Relaxed surfaces of SrIrO3 (Pnma)

Miller indices refer to the conventional cell with roughly a = 5.7 Å, b = 7.9 Å, c = 5.6 Å. A slab's termination, or an adsorbate's site, needn't be the most stable one. Unless it was free, the lattice is the bulk crystal's, which may come from another functional.

A (100) slab with O added as an adsorbate (8 Ir, 25 O and 8 Sr atoms, net moment 3.6 μB), relaxed in r2SCAN with the first 28 atoms held:
41
Lattice="5.5806 0 0 0 7.8826 0 0 0 26.1185" pbc="T T F"
O 1.29 4.103 6.4
O 1.29 7.721 6.4
Sr 2.519 1.971 7.233
Ir 5.314 3.961 7.331
Ir 5.314 7.863 7.331
O 0.017 1.971 7.386
O 5.017 5.912 7.456
Sr 2.493 5.912 7.72
O 3.952 0.316 8.693
O 3.952 3.626 8.693
O 1.443 4.13 9.378
O 1.443 7.694 9.378
Sr 0.125 1.971 10.007
O 3.389 5.912 10.139
Ir 2.996 0 10.445
Ir 2.996 3.941 10.445
Sr 0.199 5.912 10.534
O 2.54 1.971 10.652
O 4.71 0.284 11.525
O 4.71 3.657 11.525
O 1.92 4.225 12.093
O 1.92 7.599 12.093
O 5.33 5.912 12.967
Sr 2.99 1.971 13.084
Ir 0.206 0 13.173
Ir 0.206 3.941 13.173
O 0.599 1.971 13.479
Sr 2.915 5.912 13.612
O 4.246 3.73 14.18
O 4.176 0.19 14.357
O 1.265 7.531 14.792
O 1.226 4.295 14.91
O 2.519 2.041 15.834
Sr 5.549 1.973 15.98
Ir 2.735 0.081 16.132
Ir 2.702 3.985 16.201
O 2.995 5.964 16.203
Sr 5.559 6.043 16.533
O 4.221 0.254 17.143
O 4.242 3.819 17.141
O 1.365 0.076 17.346

A (100) slab (8 Ir, 24 O and 8 Sr atoms, net moment 3.7 μB), relaxed in r2SCAN with the first 28 atoms held:
40
Lattice="5.5806 0 0 0 7.8826 0 0 0 26.1185" pbc="T T F"
O 1.29 4.103 6.4
O 1.29 7.721 6.4
Sr 2.519 1.971 7.233
Ir 5.314 3.961 7.331
Ir 5.314 7.863 7.331
O 0.017 1.971 7.386
O 5.017 5.912 7.456
Sr 2.493 5.912 7.72
O 3.952 0.316 8.693
O 3.952 3.626 8.693
O 1.443 4.13 9.378
O 1.443 7.694 9.378
Sr 0.125 1.971 10.007
O 3.389 5.912 10.139
Ir 2.996 0 10.445
Ir 2.996 3.941 10.445
Sr 0.199 5.912 10.534
O 2.54 1.971 10.652
O 4.71 0.284 11.525
O 4.71 3.657 11.525
O 1.92 4.225 12.093
O 1.92 7.599 12.093
O 5.33 5.912 12.967
Sr 2.99 1.971 13.084
Ir 0.206 0 13.173
Ir 0.206 3.941 13.173
O 0.599 1.971 13.479
Sr 2.915 5.912 13.612
O 4.234 0.191 14.239
O 4.235 3.751 14.238
O 1.162 4.258 14.923
O 1.163 7.567 14.92
Sr 5.282 1.972 15.902
O 2.214 1.972 16.176
O 2.821 5.914 16.206
Ir 2.521 0.023 16.286
Ir 2.521 3.923 16.286
Sr 5.309 5.915 16.383
O 4.076 0.16 17.22
O 4.075 3.783 17.219
